Relaxed structures: Pmna PdP2O6(010) on P21/c As2Se3(010)

1 cell of PdP2O6(010) on 1 of As2Se3(010), with [001] along [100]; the film is strained by +3.8% and −3.4% in the plane and +0.6% along its normal. The learned potential PET-MAD placed the film on the substrate, for up to three pairs of terminations. DFT then relaxed up to 6 Å on each side of the interface, with the rest of the substrate held and the rest of the film rigid, and the same atoms of each slab alone.

The interface (20 As, 60 O, 20 P, 10 Pd and 30 Se atoms), relaxed in r2SCAN+rVV10:
140
Lattice="4.3063 0 0 -0.1093 12.1222 0 0 0 64" pbc="T T F"
Se 2.314 10.37 7.113
Se 2.379 4.961 7.269
As 3.853 12.05 7.963
As 3.94 3.297 8.105
Se 0.331 7.639 8.162
Se 2.532 1.573 9.102
As 1.745 9.346 9.196
As 1.745 6.024 9.315
Se 0.171 11.004 10.021
Se 0.216 4.325 10.197
Se 4.123 7.921 12.097
Se 4.177 1.185 12.382
As 2.615 6.195 12.945
As 2.608 2.859 13.163
Se 1.805 10.65 13.21
Se 4.013 4.589 14.17
As 0.4 8.92 14.216
As 0.517 0.134 14.435
Se 1.97 7.246 14.997
Se 2.025 1.86 15.282
Se 2.172 10.262 17.088
Se 2.227 4.877 17.373
As 3.68 11.988 17.936
As 3.797 3.203 18.154
Se 0.184 7.533 18.201
Se 2.391 1.472 19.161
As 1.589 9.264 19.207
As 1.582 5.927 19.426
Se 0.02 10.938 19.988
Se 0.074 4.201 20.273
Se 4.123 7.921 22.079
Se 4.177 1.185 22.364
As 2.615 6.195 22.927
As 2.608 2.859 23.145
Se 1.805 10.65 23.192
Se 4.013 4.589 24.152
As 0.4 8.92 24.198
As 0.517 0.134 24.417
Se 1.97 7.246 24.979
Se 2.025 1.86 25.264
Se 2.289 10.225 27.097
Se 2.329 4.883 27.363
As 3.808 11.976 27.872
As 3.941 3.228 28.083
Se 0.334 7.532 28.393
Se 2.515 1.463 29.053
As 1.749 9.343 29.279
As 1.761 5.859 29.514
Se 0.158 11.037 29.973
Se 0.178 4.15 30.218
O 0.929 6.391 31.965
O 1.814 10.058 32.15
O 3.519 8.201 32.359
P 0.284 7.199 33.007
P 2.444 9.133 33.099
O 1.364 8.131 33.742
O 3.791 6.523 34.115
O 3.234 9.689 34.285
Pd 0.212 5.123 35.276
Pd 2.375 11.085 35.352
O 1.62 0.401 36.466
O 0.936 3.665 36.463
O 0.957 6.444 36.601
O 1.545 9.76 36.61
O 3.426 2.036 36.883
O 3.399 8.098 36.952
P 2.346 1.091 37.58
P 0.203 2.983 37.574
P 0.167 7.157 37.657
P 2.327 9.034 37.666
O 1.272 2.034 38.28
O 1.244 8.098 38.37
O 3.759 3.705 38.647
O 3.099 0.37 38.651
O 3.702 6.446 38.725
O 3.094 9.743 38.738
Pd 0.188 5.061 39.911
Pd 2.283 11.122 39.92
O 1.588 0.373 41.098
O 0.994 3.686 41.082
O 0.946 6.434 41.115
O 1.529 9.738 41.115
O 3.446 2.026 41.44
O 3.399 8.098 41.466
P 0.216 2.972 42.139
P 2.369 1.092 42.15
P 0.166 7.152 42.168
P 2.317 9.032 42.17
O 1.295 2.04 42.849
O 1.243 8.089 42.876
O 3.149 0.378 43.205
O 3.736 3.69 43.186
O 3.691 6.44 43.224
O 3.092 9.759 43.22
Pd 0.188 5.061 44.393
Pd 2.283 11.122 44.403
O 1.588 0.373 45.581
O 0.994 3.686 45.564
O 0.946 6.434 45.598
O 1.529 9.738 45.598
O 3.446 2.026 45.922
O 3.399 8.098 45.949
P 2.369 1.092 46.633
P 0.216 2.972 46.621
P 0.166 7.152 46.651
P 2.317 9.032 46.652
O 1.295 2.04 47.332
O 1.243 8.089 47.358
O 3.149 0.378 47.688
O 3.736 3.69 47.669
O 3.691 6.44 47.706
O 3.092 9.759 47.703
Pd 0.188 5.061 48.876
Pd 2.283 11.122 48.885
O 0.994 3.686 50.047
O 1.588 0.373 50.063
O 0.946 6.434 50.08
O 1.529 9.738 50.08
O 3.43 2.031 50.383
O 3.413 8.106 50.499
P 2.357 1.104 51.118
P 0.207 2.966 51.088
P 0.179 7.132 51.18
P 2.314 9.053 51.168
O 1.268 2.028 51.807
O 1.255 8.092 51.867
O 3.703 3.72 52.102
O 3.156 0.419 52.189
O 3.774 6.45 52.309
O 3.018 9.797 52.26
Pd 0.321 4.93 53.408
Pd 2.327 11.219 53.522
O 1.223 3.368 54.142
O 1.732 0.491 54.677
O 3.603 2.087 55.074
P 0.45 3.111 55.461
P 2.513 1.168 55.835
O -0.036 4.388 56.021
O 1.454 2.281 56.359
O 3.085 0.353 56.885

The strained slab of Pmna PdP2O6(010) alone (60 O, 20 P and 10 Pd atoms), relaxed in r2SCAN+rVV10:
90
Lattice="4.3063 0 0 -0.1093 12.1222 0 0 0 38.4" pbc="T T F"
O 3.726 6.14 6.801
O 1.78 7.704 7.433
P 3.204 7.051 7.799
O 3.907 8.527 7.86
O 1.391 10.316 7.95
P 1.073 8.872 8.231
O 3.052 6.569 9.249
O 1.326 8.667 9.725
Pd 4.121 5.17 10.129
Pd 1.536 10.575 10.102
O 1.763 0.394 10.869
O 0.843 3.758 11.124
O 0.789 6.441 11.308
O 3.425 2.05 11.525
O 3.388 8.217 11.812
O 1.578 10.11 12.001
P 2.356 1.001 12.094
P 0.196 2.965 12.236
P 0.116 7.165 12.441
P 2.351 9.046 12.699
O 1.279 1.964 12.804
O 3.022 0.258 13.212
O 1.275 7.966 13.177
O 3.831 3.653 13.385
O 3.655 6.429 13.495
O 3.171 9.553 13.845
Pd 0.18 5.054 14.686
Pd 2.276 11.115 14.696
O 1.581 0.365 15.874
O 0.987 3.678 15.857
O 0.938 6.427 15.891
O 1.522 9.73 15.891
O 3.439 2.019 16.215
O 3.391 8.09 16.242
P 2.361 1.085 16.926
P 0.208 2.965 16.914
P 0.158 7.145 16.944
P 2.309 9.024 16.945
O 1.287 2.032 17.625
O 1.235 8.082 17.651
O 3.142 0.371 17.981
O 3.728 3.682 17.962
O 3.683 6.432 17.999
O 3.085 9.751 17.996
Pd 0.18 5.054 19.169
Pd 2.276 11.115 19.178
O 0.987 3.678 20.34
O 1.581 0.365 20.356
O 0.938 6.427 20.373
O 1.522 9.73 20.373
O 3.439 2.019 20.698
O 3.391 8.09 20.724
P 2.361 1.085 21.408
P 0.208 2.965 21.397
P 0.158 7.145 21.426
P 2.309 9.024 21.427
O 1.287 2.032 22.107
O 1.235 8.082 22.134
O 3.728 3.682 22.444
O 3.142 0.371 22.463
O 3.683 6.432 22.482
O 3.085 9.751 22.478
Pd 0.18 5.054 23.651
Pd 2.276 11.115 23.661
O 1.581 0.365 24.838
O 0.987 3.678 24.822
O 0.938 6.427 24.856
O 1.522 9.73 24.856
O 3.423 2.024 25.159
O 3.405 8.098 25.274
P 2.349 1.097 25.894
P 0.199 2.959 25.864
P 2.307 9.045 25.943
P 0.171 7.124 25.956
O 1.26 2.021 26.582
O 1.247 8.085 26.642
O 3.695 3.712 26.878
O 3.149 0.412 26.964
O 3.01 9.789 27.036
O 3.766 6.442 27.085
Pd 0.313 4.923 28.184
Pd 2.319 11.212 28.297
O 1.215 3.361 28.918
O 1.724 0.484 29.452
O 3.596 2.079 29.849
P 0.442 3.103 30.236
P 2.505 1.161 30.61
O 4.262 4.38 30.796
O 1.447 2.274 31.134
O 3.077 0.345 31.661
